Relaxed crystal structures

Li4MgN2 (I41/amd), relaxed in r2SCAN:
{"group": "I4_1/amd", "origin": 1, "cell": {"a": 3.639, "c": 23.272}, "sites": [["Li", "8e", 0, 0, 0.5544], ["Li", "8e", 0, 0, 0.1031], ["Mg", "4a", 0, 0, 0], ["N", "8e", 0, 0, 0.192]]}

Li5Mg2N3 (R3m), relaxed in r2SCAN:
{"group": "R3m", "cell": {"a": 3.523, "c": 28.848}, "sites": [["Li", "3a", 0, 0, 0.9327], ["Li", "3a", 0, 0, 0.0799], ["Li", "3a", 0, 0, 0.5193], ["Li", "3a", 0, 0, 0.21], ["Li", "3a", 0, 0, 0.6489], ["Mg", "3a", 0, 0, 0.3625], ["Mg", "3a", 0, 0, 0.7959], ["N", "3a", 0, 0, 0.0017], ["N", "3a", 0, 0, 0.4352], ["N", "3a", 0, 0, 0.8683]]}

Li5Mg2N3 (R-3m), relaxed in r2SCAN:
{"group": "R-3m", "cell": {"a": 3.493, "c": 29.606}, "sites": [["Li", "3b", 0, 0, 0.5], ["Li", "6c", 0, 0, 0.0902], ["Li", "6c", 0, 0, 0.2214], ["Mg", "6c", 0, 0, 0.3655], ["N", "3a", 0, 0, 0], ["N", "6c", 0, 0, 0.4353]]}

Li7Mg4N5 (R3m), relaxed in r2SCAN:
{"group": "R3m", "cell": {"a": 3.516, "c": 46.008}, "sites": [["Li", "3a", 0, 0, 0.9569], ["Li", "3a", 0, 0, 0.0486], ["Li", "3a", 0, 0, 0.7777], ["Li", "3a", 0, 0, 0.5068], ["Li", "3a", 0, 0, 0.2398], ["Li", "3a", 0, 0, 0.5884], ["Li", "3a", 0, 0, 0.3207], ["Mg", "3a", 0, 0, 0.6838], ["Mg", "3a", 0, 0, 0.4129], ["Mg", "3a", 0, 0, 0.142], ["Mg", "3a", 0, 0, 0.8712], ["N", "3a", 0, 0, 0.0005], ["N", "3a", 0, 0, 0.7298], ["N", "3a", 0, 0, 0.4588], ["N", "3a", 0, 0, 0.188], ["N", "3a", 0, 0, 0.9169]]}

Li7Mg4N5 (R-3m), relaxed in r2SCAN:
{"group": "R-3m", "cell": {"a": 3.501, "c": 46.843}, "sites": [["Li", "3b", 0, 0, 0.5], ["Li", "6c", 0, 0, 0.6756], ["Li", "6c", 0, 0, 0.4073], ["Li", "6c", 0, 0, 0.1352], ["Mg", "6c", 0, 0, 0.0436], ["Mg", "6c", 0, 0, 0.7731], ["N", "3a", 0, 0, 0], ["N", "6c", 0, 0, 0.7291], ["N", "6c", 0, 0, 0.4585]]}

Li5Mg2N3 (R-3m), relaxed in r2SCAN:
{"group": "R-3m", "cell": {"a": 3.513, "c": 29.19}, "sites": [["Li", "3b", 0, 0, 0.5], ["Li", "6c", 0, 0, 0.3475], ["Li", "6c", 0, 0, 0.7827], ["Mg", "6c", 0, 0, 0.07], ["N", "3a", 0, 0, 0], ["N", "6c", 0, 0, 0.4335]]}

Li6Mg3N4 (P3m1), relaxed in r2SCAN:
{"group": "P3m1", "cell": {"a": 3.518, "c": 12.476}, "sites": [["Li", "1a", 0, 0, 0.8397], ["Li", "1a", 0, 0, 0.1787], ["Li", "1c", "2/3", "1/3", 0.4091], ["Li", "1b", "1/3", "2/3", 0.6541], ["Li", "1c", "2/3", "1/3", 0.7101], ["Li", "1b", "1/3", "2/3", 0.9531], ["Mg", "1c", "2/3", "1/3", 0.0622], ["Mg", "1b", "1/3", "2/3", 0.2929], ["Mg", "1a", 0, 0, 0.5235], ["N", "1a", 0, 0, 0.0001], ["N", "1c", "2/3", "1/3", 0.2311], ["N", "1b", "1/3", "2/3", 0.4616], ["N", "1a", 0, 0, 0.6916]]}
